Relaxed structures from a DFT study of La in place of Hf at the 180° domain wall on (010) in polar orthorhombic (Pca21) HfO2

They can include metastable forms and reference structures, such as a clean host or a free molecule. Learned potentials proposed many of the starting structures, and made any amorphous part.

The defect with the wall at one place (Hf71LaO144, charge -1), relaxed in r2SCAN+rVV10:
216
Lattice="5.0761 5.1789 0 -5.0761 5.1789 0 -0.0003 0.0001 44.8924" pbc="T T T"
O -1.329 1.534 0.012
O 1.22 3.756 0.017
O -1.319 4.025 0.008
O 3.757 4.025 0.008
O -3.864 6.246 0.006
O 1.212 6.246 0.006
O -1.329 6.713 0.012
O 1.22 8.935 0.017
Hf 0.023 2.505 1.204
Hf -2.52 5.267 1.204
Hf 2.556 5.267 1.204
Hf 0.022 7.684 1.204
O 1.769 1.872 2.206
O -0.767 5.889 2.204
O 4.309 5.889 2.204
O 1.768 7.051 2.206
O -0.863 3.335 2.805
O -3.399 4.426 2.804
O 1.677 4.426 2.804
O -0.863 8.514 2.805
Hf -2.603 2.737 3.853
Hf 2.473 2.737 3.853
Hf -0.066 5.022 3.85
Hf -0.066 10.201 3.85
O -1.315 1.381 4.8
O -3.852 6.375 4.8
O 1.224 6.375 4.8
O -1.315 6.559 4.8
O 1.219 3.797 5.198
O -1.318 3.958 5.198
O 3.758 3.957 5.198
O 1.219 8.976 5.198
Hf -0.046 2.416 6.16
Hf -2.585 5.336 6.161
Hf 2.491 5.336 6.161
Hf -0.047 7.595 6.16
O 1.803 1.907 7.115
O -0.734 5.843 7.115
O 4.342 5.843 7.115
O 1.803 7.085 7.115
O -0.749 3.258 7.841
O -3.286 4.488 7.841
O 1.791 4.488 7.841
O -0.749 8.437 7.841
Hf -2.596 2.746 8.824
Hf 2.48 2.746 8.824
Hf -0.058 4.998 8.822
Hf -0.058 10.177 8.822
O -1.319 1.351 9.74
O -3.856 6.39 9.739
O 1.22 6.39 9.74
O -1.319 6.53 9.74
O 1.21 3.804 10.168
O -1.328 3.937 10.168
O 3.748 3.937 10.169
O 1.21 8.983 10.168
Hf -0.054 2.403 11.118
Hf -2.592 5.335 11.119
Hf 2.484 5.335 11.12
Hf -0.054 7.582 11.119
O 1.807 1.907 12.058
O -0.732 5.83 12.061
O 4.346 5.829 12.059
O 1.807 7.085 12.06
O -0.744 3.248 12.797
O -3.283 4.486 12.798
O 1.795 4.485 12.798
O -0.742 8.426 12.799
Hf -2.601 2.743 13.784
Hf 2.476 2.74 13.784
Hf -0.062 4.99 13.784
Hf -0.062 10.17 13.783
O -3.857 6.386 14.685
O 1.217 6.385 14.689
O -1.322 6.522 14.693
O 3.753 6.524 14.684
O 1.202 3.799 15.12
O -1.337 3.933 15.118
O 3.739 3.927 15.117
O 1.202 8.98 15.125
Hf -0.061 2.393 16.078
Hf -2.601 5.329 16.082
Hf 2.484 5.328 16.08
Hf -0.06 7.576 16.075
O 1.798 1.903 17.01
O -0.742 5.832 17.02
O 4.362 5.808 16.989
O 1.801 7.081 17.006
O -0.766 3.261 17.732
O 1.783 4.479 17.749
O -0.743 8.423 17.75
O -3.286 4.498 17.767
Hf -2.625 2.738 18.736
Hf 2.481 2.723 18.741
Hf -0.069 4.975 18.736
Hf -0.077 10.175 18.758
O 3.729 6.522 19.532
O 1.197 6.384 19.648
O -3.865 6.391 19.69
O -1.333 6.499 19.665
O 1.198 3.767 20.059
O -1.333 3.894 20.089
O 3.719 3.909 20.053
O 1.193 8.97 20.105
Hf -0.079 2.394 21.028
Hf 2.429 5.309 21.016
Hf -2.571 5.301 21.053
Hf -0.066 7.563 21.061
O 4.202 5.854 21.775
O -0.734 5.762 21.985
O 1.7 6.981 22.1
O 1.674 1.722 22.171
O -3.007 4.326 22.692
O 1.813 4.419 22.689
O -0.824 8.323 22.68
O -0.619 3.067 22.834
Hf 0.049 5.07 23.721
La -4.974 5.257 23.673
Hf -2.494 2.638 23.766
Hf 2.562 2.698 23.777
O 1.229 3.759 24.944
O 1.26 6.338 24.877
O -1.236 6.567 24.895
O 3.722 4.033 24.988
O -1.27 4.094 24.951
O 1.333 8.818 25.028
O -1.357 1.475 25.169
O -3.712 6.542 25.211
Hf 2.464 5.127 26.144
Hf -0.109 7.875 26.119
Hf -0.048 2.739 26.185
Hf -2.588 5.086 26.17
O 3.245 3.329 27.212
O -1.808 3.361 27.234
O -4.397 4.536 27.159
O 0.702 4.526 27.176
O -1.782 5.962 27.8
O 0.759 7.078 27.773
O 0.694 1.935 27.893
O 3.249 5.917 27.851
Hf -0.034 0.185 28.805
Hf -0.024 5.375 28.808
Hf 2.519 7.64 28.811
Hf -2.57 7.653 28.823
O 1.242 3.845 29.799
O -1.291 4.011 29.805
O 3.778 4.003 29.81
O 1.239 9.01 29.786
O -1.322 1.409 30.214
O -3.856 6.42 30.218
O 1.212 6.43 30.191
O -1.319 6.589 30.193
Hf -0.036 2.785 31.119
Hf -2.575 5.044 31.12
Hf 2.498 5.051 31.122
Hf -0.038 7.967 31.12
O -1.885 3.298 32.118
O 3.189 3.301 32.117
O -4.42 4.524 32.118
O 0.655 4.528 32.118
O 0.637 1.948 32.848
O -1.894 5.881 32.841
O 3.179 5.876 32.85
O 0.643 7.124 32.842
Hf -0.044 0.197 33.784
Hf -0.043 5.377 33.784
Hf -2.583 7.626 33.782
Hf 2.495 7.626 33.783
O 1.232 3.842 34.745
O -1.306 3.979 34.744
O 3.771 3.978 34.745
O 1.232 9.02 34.744
O 1.218 1.248 35.17
O -1.32 1.392 35.172
O 1.218 6.427 35.17
O -1.321 6.572 35.169
Hf -0.04 2.782 36.082
Hf -2.579 5.035 36.081
Hf 2.497 5.035 36.08
Hf -0.041 7.961 36.081
O -1.887 3.295 37.072
O 3.189 3.295 37.072
O -4.424 4.52 37.072
O 0.652 4.52 37.072
O 0.632 1.938 37.796
O -1.905 5.874 37.796
O 3.171 5.873 37.797
O 0.632 7.117 37.796
Hf -0.057 0.186 38.744
Hf -0.056 5.365 38.744
Hf -2.594 7.624 38.742
Hf 2.482 7.624 38.742
O 1.218 3.823 39.715
O -1.32 3.984 39.715
O 3.756 3.984 39.715
O 1.218 9.002 39.715
O -1.33 1.408 40.111
O -3.867 6.398 40.111
O 1.209 6.398 40.111
O -1.33 6.587 40.111
Hf -0.038 2.759 41.054
Hf -2.576 5.044 41.052
Hf 2.5 5.044 41.052
Hf -0.038 7.938 41.054
O -1.771 3.363 42.114
O -4.307 4.439 42.114
O 0.769 4.439 42.114
O -1.771 8.542 42.114
O 0.66 1.889 42.705
O -1.875 5.912 42.703
O 3.201 5.912 42.703
O 0.66 7.068 42.706
Hf 2.409 2.515 43.699
Hf -0.134 5.275 43.698
Hf 4.942 5.275 43.698
Hf 2.409 7.694 43.699

The defect with the wall at one place (Hf71LaO144, charge -1), relaxed in r2SCAN+rVV10:
216
Lattice="5.0761 5.1789 0 -5.0761 5.1789 0 -0.0003 0.0001 44.8924" pbc="T T T"
O -1.33 1.531 0.006
O 1.231 3.752 0.016
O -1.307 4.022 0.016
O 3.769 4.022 0.015
O -3.868 6.242 0.006
O 1.208 6.242 0.006
O -1.33 6.71 0.006
O 1.231 8.931 0.016
Hf 0.023 2.505 1.195
Hf -2.516 5.268 1.195
Hf 2.561 5.268 1.195
Hf 0.023 7.684 1.195
O 1.774 1.88 2.202
O -0.763 5.893 2.201
O 4.313 5.893 2.201
O 1.775 7.059 2.202
O -0.846 3.336 2.807
O -3.384 4.436 2.807
O 1.692 4.436 2.807
O -0.846 8.515 2.807
Hf -2.594 2.744 3.843
Hf 2.482 2.744 3.843
Hf -0.056 5.028 3.843
Hf -0.056 10.207 3.843
O -1.307 1.387 4.798
O -3.845 6.384 4.798
O 1.231 6.384 4.798
O -1.307 6.566 4.798
O 1.231 3.806 5.197
O -1.306 3.965 5.197
O 3.77 3.965 5.197
O 1.231 8.984 5.197
Hf -0.037 2.425 6.151
Hf -2.575 5.345 6.152
Hf 2.501 5.345 6.152
Hf -0.037 7.604 6.151
O 1.814 1.917 7.112
O -0.724 5.854 7.112
O 4.352 5.854 7.112
O 1.814 7.095 7.112
O -0.733 3.268 7.839
O -3.271 4.502 7.839
O 1.806 4.502 7.84
O -0.733 8.447 7.84
Hf -2.582 2.759 8.814
Hf 2.495 2.759 8.814
Hf -0.044 5.011 8.813
Hf -0.044 10.189 8.814
O -1.306 1.365 9.736
O -3.844 6.405 9.736
O 1.232 6.405 9.737
O -1.306 6.544 9.737
O 1.226 3.818 10.166
O -1.312 3.952 10.166
O 3.764 3.951 10.166
O 1.226 8.997 10.166
Hf -0.039 2.419 11.109
Hf -2.578 5.351 11.109
Hf 2.499 5.351 11.109
Hf -0.039 7.597 11.109
O 1.823 1.923 12.055
O -0.717 5.848 12.057
O 4.361 5.847 12.055
O 1.823 7.101 12.056
O -0.725 3.264 12.794
O -3.264 4.505 12.795
O 1.814 4.505 12.794
O -0.722 8.442 12.796
Hf -2.582 2.763 13.773
Hf 2.494 2.76 13.773
Hf -0.043 5.009 13.774
Hf -0.043 10.189 13.773
O -1.306 1.364 14.679
O -3.841 6.407 14.682
O 1.233 6.407 14.684
O -1.305 6.542 14.688
O 1.223 3.82 15.116
O 3.76 3.947 15.114
O -1.317 3.953 15.114
O 1.223 9.002 15.121
Hf -0.042 2.415 16.066
Hf -2.581 5.352 16.07
Hf 2.502 5.352 16.067
Hf -0.041 7.598 16.065
O 1.819 1.926 17.006
O 4.38 5.832 16.984
O -0.72 5.854 17.013
O 1.825 7.106 16.998
O -0.739 3.28 17.729
O 1.805 4.506 17.743
O -0.718 8.445 17.747
O -3.263 4.522 17.762
Hf -2.602 2.765 18.726
Hf 2.5 2.758 18.73
Hf -0.048 5 18.725
Hf -0.054 10.2 18.744
O -1.327 1.364 19.537
O 1.215 6.419 19.63
O -1.318 6.528 19.65
O -3.846 6.42 19.678
O 1.221 3.802 20.059
O -1.312 3.919 20.076
O 3.744 3.945 20.051
O 1.219 9.008 20.107
Hf -0.056 2.415 21.011
Hf -2.541 5.335 21.036
Hf 2.449 5.352 21.01
Hf -0.044 7.588 21.04
O 4.203 5.911 21.81
O -0.679 5.784 21.939
O 1.694 1.753 22.149
O 1.74 7.045 22.064
O -2.955 4.383 22.712
O 1.859 4.445 22.698
O -0.812 8.36 22.661
O -0.591 3.151 22.801
Hf -2.455 2.693 23.746
Hf 0.049 5.035 23.684
La -4.968 5.183 23.662
Hf 2.57 2.733 23.756
O -1.119 6.582 24.713
O 1.368 6.319 24.755
O -1.238 1.524 25.032
O 1.232 3.777 24.993
O -1.233 4.086 25.01
O 3.73 3.964 25.134
O -3.586 6.485 25.064
O 1.362 8.825 25.113
Hf 2.525 5.302 26.125
Hf -0.044 7.689 26.084
Hf 0.083 2.599 26.207
Hf -2.482 5.171 26.176
O -1.233 6.234 27.388
O 1.289 6.753 27.384
O -1.11 3.605 27.497
O 1.44 4.182 27.461
O 3.779 6.185 27.527
O 1.228 1.592 27.597
O -3.563 4.244 27.586
O -0.982 8.728 27.583
Hf -2.492 2.588 28.664
Hf -5 5.19 28.693
Hf 0.059 5.173 28.662
Hf -2.438 7.813 28.674
O 1.283 3.663 29.861
O -1.25 4.127 29.875
O 3.814 4.146 29.917
O 1.28 8.813 29.914
O 1.137 6.29 30.01
O -1.396 6.655 30.023
O -1.425 1.511 30.093
O -3.966 6.28 30.154
Hf -0.063 2.705 31.113
Hf -2.614 5.051 31.121
Hf 2.454 5.091 31.119
Hf -0.092 7.887 31.121
O 3.219 3.312 32.141
O 0.693 4.467 32.131
O -1.829 3.318 32.155
O 0.701 9.621 32.171
O 0.705 1.885 32.809
O -1.809 5.913 32.77
O 3.259 5.896 32.794
O 0.739 7.038 32.762
Hf -0.03 0.161 33.771
Hf -0.031 5.335 33.759
Hf -2.574 7.618 33.766
Hf 2.511 7.618 33.763
O 1.238 3.807 34.749
O -1.299 3.975 34.752
O 3.776 3.972 34.751
O 1.24 8.977 34.758
O 1.214 6.393 35.145
O -1.32 6.559 35.145
O -1.323 1.384 35.159
O -3.856 6.394 35.16
Hf -0.036 2.757 36.075
Hf -2.575 5.018 36.077
Hf 2.499 5.022 36.074
Hf -0.039 7.933 36.075
O -1.87 3.282 37.078
O 3.201 3.28 37.074
O 0.666 4.496 37.075
O 0.665 9.673 37.077
O 0.646 1.917 37.791
O -1.889 5.861 37.788
O 3.184 5.858 37.791
O 0.649 7.094 37.788
Hf -0.05 0.168 38.735
Hf -0.049 5.347 38.735
Hf -2.588 7.609 38.734
Hf 2.489 7.608 38.735
O 1.227 3.806 39.716
O -1.311 3.971 39.717
O 3.765 3.97 39.716
O 1.227 8.984 39.717
O -1.325 1.396 40.109
O -3.863 6.38 40.108
O 1.213 6.38 40.109
O -1.325 6.575 40.108
Hf -0.03 2.745 41.047
Hf -2.569 5.031 41.046
Hf 2.508 5.031 41.046
Hf -0.031 7.923 41.047
O -1.753 3.357 42.119
O -4.291 4.418 42.119
O 0.785 4.418 42.119
O -1.753 8.536 42.119
O 0.667 1.872 42.7
O -1.87 5.903 42.699
O 3.206 5.903 42.7
O 0.667 7.051 42.7
Hf 2.408 2.509 43.689
Hf -0.13 5.266 43.69
Hf 4.946 5.266 43.69
Hf 2.408 7.688 43.689
